Relaxed surfaces of Sc5ZrN4 (C2/m)

Miller indices refer to the conventional cell with roughly a = 14.0 Å, b = 3.2 Å, c = 6.5 Å, beta = 103.5°. A slab's termination, or an adsorbate's site, needn't be the most stable one. Unless it was free, the lattice is the bulk crystal's, which may come from another functional.

A (100) slab with N added as an adsorbate (N17Sc20Zr4), relaxed in RPBE with the first 26 atoms held:
41
Lattice="6.4902 0 0 0 6.5459 0 0 0 26.4699" pbc="T T F"
N 0 6.529 6.254
N 3.245 6.529 6.254
Sc 1.623 1.479 6.358
Sc 4.868 1.479 6.358
Sc 1.623 5.033 6.351
Sc 4.868 5.033 6.351
N 1.623 1.63 8.543
N 4.868 1.63 8.543
Sc 0 3.269 8.529
Sc 3.245 3.269 8.529
N 1.623 4.874 8.537
N 4.868 4.874 8.537
Zr 0 6.525 8.576
Zr 3.245 6.525 8.576
Sc 1.623 1.516 10.78
Sc 4.868 1.516 10.78
Sc 1.623 5.002 10.846
Sc 4.868 5.002 10.846
N 0 0.003 10.872
N 3.245 0.003 10.872
N 1.623 4.867 13.098
N 4.868 4.867 13.098
Sc 0 6.414 13.124
Sc 3.245 6.414 13.124
Sc 0 3.354 13.19
Sc 3.245 3.354 13.19
Sc 1.623 1.604 15.422
N 0.006 3.245 15.431
N 3.239 3.245 15.431
Zr 1.623 4.892 15.419
Zr 4.868 4.89 15.374
N 0.008 6.54 15.438
N 3.237 6.54 15.438
Sc 4.868 1.606 15.513
Sc 3.307 3.328 17.622
Sc 6.428 3.328 17.622
Sc 3.307 6.45 17.626
Sc 6.428 6.45 17.626
N 4.868 1.613 17.681
N 1.623 4.887 17.704
N 4.868 4.888 17.698
